Relaxed surfaces of MnZnSn2N4 (I-4)

Miller indices refer to the conventional cell with roughly a = 4.8 Å, c = 9.6 Å. A slab's termination, or an adsorbate's site, needn't be the most stable one. Unless it was free, the lattice is the bulk crystal's, which may come from another functional.

A (112) slab (8 Mn, 32 N, 16 Sn and 8 Zn atoms), relaxed in r2SCAN+rVV10 with the first 32 atoms held:
64
Lattice="8.9567 0 0 1.2693 8.8533 0 0 0 23.2737" pbc="T T F"
Sn 3.833 0.726 9.902
Sn 0.633 1.832 9.904
Mn 6.39 2.94 9.903
Zn 3.188 4.047 9.902
Sn 8.946 5.153 9.902
Sn 5.746 6.258 9.904
Mn 2.547 7.367 9.903
Zn 8.301 8.474 9.902
N 5.753 1.072 10.594
N 2.557 2.21 10.574
N 8.322 3.311 10.61
N 5.086 4.42 10.595
N 1.909 5.498 10.594
N 7.67 6.637 10.574
N 4.478 7.738 10.61
N 10.199 8.847 10.595
Sn 5.75 1.088 12.666
Mn 2.55 2.196 12.665
Zn 8.304 3.303 12.664
Sn 5.106 4.409 12.664
Sn 1.906 5.515 12.666
Mn 7.663 6.623 12.665
Zn 4.46 7.73 12.664
Sn 10.219 8.836 12.664
N 7.674 1.467 13.336
N 3.83 5.893 13.336
N 1.912 0.328 13.356
N 4.482 2.567 13.372
N 1.246 3.677 13.357
N 7.025 4.755 13.356
N 9.595 6.994 13.372
N 6.359 8.103 13.357
Sn 7.763 1.482 6.782
Sn 3.919 5.908 6.782
Sn 4.529 2.589 7.021
Sn 9.641 7.016 7.021
Mn 1.416 3.671 7.391
Mn 6.529 8.098 7.391
Zn 1.924 0.292 7.557
Zn 7.037 4.719 7.557
N 3.857 0.707 7.823
N 0.687 1.815 7.838
N 8.97 5.133 7.823
N 5.8 6.242 7.838
N 6.455 2.869 7.9
N 3.299 4.089 7.856
N 2.611 7.296 7.9
N 8.412 8.515 7.856
Mn 7.663 1.438 15.294
Mn 3.819 5.865 15.294
Sn 1.923 0.284 15.437
Zn 4.472 2.552 15.448
Sn 7.036 4.711 15.437
Zn 9.585 6.979 15.448
Sn 1.249 3.733 15.456
Sn 6.362 8.159 15.456
N 0.463 1.763 15.802
N 6.547 2.674 15.75
N 3.296 4.25 15.772
N 5.576 6.19 15.802
N 2.703 7.101 15.75
N 8.409 8.677 15.772
N 3.797 0.78 16.019
N 8.91 5.206 16.019

A (213) slab (6 Mn, 24 N, 12 Sn and 6 Zn atoms, net moment 5.9 μB), relaxed in r2SCAN+rVV10 with the first 18 atoms held:
48
Lattice="5.8618 0 0 1.9344 10.5096 0 0 0 24.7434" pbc="T T F"
Zn 0.97 4.174 10.493
N 2.915 7.608 10.695
Sn 3.9 5.805 10.937
N 5.867 9.259 11.16
Sn 6.83 7.437 11.383
N 0.961 0.382 11.609
Mn 3.896 9.068 11.826
N 3.913 1.988 12.065
Zn 4.887 0.191 12.271
N 0.97 3.625 12.473
Sn 1.955 1.821 12.715
N 3.922 5.275 12.938
Sn 4.885 3.453 13.161
N 6.812 6.908 13.386
Mn 1.95 5.085 13.603
N 3.902 8.513 13.843
Zn 4.876 6.717 14.048
N 6.821 10.151 14.25
Sn 5.788 3.307 7.304
N 4.967 5.304 7.654
Sn 2.816 4.8 7.818
N 1.616 6.66 8.099
N 4.938 8.037 8.4
Mn 5.833 6.592 8.451
N 2.003 9.911 8.551
Zn 2.897 8.188 8.718
N 2.982 1.05 9.035
Sn 5.921 9.801 9.104
N 5.917 2.754 9.365
Sn 1.012 0.906 9.541
N 2.906 4.344 9.899
Mn 3.945 2.538 9.994
N 5.856 5.98 10.268
Sn 1.967 8.273 14.481
N 1.837 1.259 14.768
Sn 4.856 9.961 14.999
N 4.918 2.716 15.151
Mn 5.804 1.022 15.311
Zn 2.926 2.853 15.491
N 1.985 4.531 15.623
N 4.917 6.135 16.009
N 1.813 7.696 16.486
Sn 5.927 4.202 16.62
N 5.831 0.521 16.804
Mn 5.737 7.644 16.811
N 4.68 9.167 16.898
Sn 2.973 5.863 17.058
Zn 2.792 9.264 17.155

A (123) slab (6 Mn, 24 N, 12 Sn and 6 Zn atoms, net moment 1.6 μB), relaxed in r2SCAN+rVV10 with the first 18 atoms held:
48
Lattice="5.8615 0 0 1.936 10.5084 0 0 0 24.7037" pbc="T T F"
Mn 5.852 6.526 10.452
N 3.899 3.076 10.696
Sn 2.925 4.894 10.896
N 0.993 1.464 11.115
Sn 5.856 3.263 11.341
N 5.825 10.338 11.558
Zn 2.927 1.631 11.788
N 2.923 8.68 11.996
Mn 0 0.001 12.23
N 5.844 7.059 12.474
Sn 4.871 8.877 12.674
N 2.939 5.447 12.893
Sn 1.94 7.246 13.119
N 5.835 3.813 13.336
Zn 4.873 5.614 13.565
N 2.933 2.155 13.774
Mn 1.946 3.984 14.008
N 5.854 0.534 14.252
Sn 6.699 7.261 7.321
N 2.009 5.592 7.459
Sn 4.019 5.768 7.791
N 4.846 3.779 8.065
Zn 1.061 4.09 8.268
N 2.251 2.46 8.372
N 4.832 0.977 8.713
Mn 3.939 2.566 8.826
N 3.83 9.602 8.952
Sn 1.032 0.918 9.096
N 6.766 7.986 9.379
Sn 5.778 9.812 9.518
N 3.907 6.362 9.857
Zn 2.893 8.147 9.969
N 0.958 4.742 10.294
Sn 4.869 2.36 14.434
N 4.869 9.378 14.697
Sn 1.952 0.671 14.897
N 1.916 7.796 15.132
Zn 6.83 9.545 15.287
N 4.91 6.038 15.561
Mn 3.919 7.771 15.573
N 2.02 4.568 15.911
Sn 6.819 6.38 16.445
N 4.945 2.859 16.482
Zn 1.045 3.068 16.7
N 2.254 1.513 16.784
N 4.715 0.078 17.012
Sn 3.903 4.793 17.023
Mn 3.942 1.442 17.238

A (101) slab (8 Mn, 32 N, 16 Sn and 8 Zn atoms, net moment 1.9 μB), relaxed in r2SCAN+rVV10 with the first 34 atoms held:
64
Lattice="4.7884 0 0 -0.0009 10.7008 0 0 0 31.3777" pbc="T T F"
Sn 2.394 3.197 11.414
Sn 0 8.547 11.414
N 1.201 4.807 11.928
N 3.594 10.158 11.928
Sn 0.001 1.056 12.482
Sn 2.395 6.407 12.482
N 3.575 2.646 13.022
N 1.18 7.996 13.022
Mn 0 4.263 13.552
Mn 2.394 9.614 13.552
N 1.196 0.537 14.094
N 3.59 5.887 14.094
Zn 2.396 2.119 14.621
Zn 0.002 7.469 14.621
N 1.216 3.711 15.161
N 3.609 9.062 15.161
Sn 2.395 5.328 15.689
Sn 0 10.679 15.689
N 3.596 1.588 16.202
N 1.201 6.939 16.202
Sn 0.002 3.188 16.757
Sn 2.396 8.538 16.757
N 3.575 4.777 17.297
N 1.181 10.127 17.297
Mn 2.395 1.044 17.827
Mn 0.001 6.395 17.827
N 1.197 2.668 18.369
N 3.59 8.018 18.369
Zn 2.397 4.25 18.895
Zn 0.002 9.601 18.895
N 3.611 0.492 19.436
N 1.216 5.843 19.436
Sn 0.002 2.109 19.963
Sn 2.395 7.46 19.963
Sn 0.029 6.542 7.175
Sn 0.157 9.766 8.042
Sn 2.501 4.267 8.06
N 3.632 8.03 8.183
N 1.001 2.642 8.25
N 1.284 5.922 8.845
N 3.92 0.691 9.112
Mn 4.784 2.145 9.399
Mn 2.398 7.48 9.358
N 3.676 3.647 9.845
N 1.288 9.092 9.841
Zn 0.04 5.329 10.313
Zn 2.429 10.692 10.317
N 1.16 1.626 10.859
N 3.589 6.918 10.871
N 3.542 3.693 20.524
N 1.189 9.087 20.49
Sn 0.035 5.281 21.079
Sn 2.425 10.629 21.08
N 1.281 1.674 21.579
N 3.673 6.93 21.557
Mn 2.436 3.224 22.071
Mn 0.08 8.566 22.204
N 1.444 4.69 22.463
N 3.666 10.211 22.687
Zn 4.567 1.234 22.838
Zn 2.189 6.434 22.9
N 3.395 2.757 23.251
N 1.42 8.063 23.505
Sn 2.69 9.319 24.454
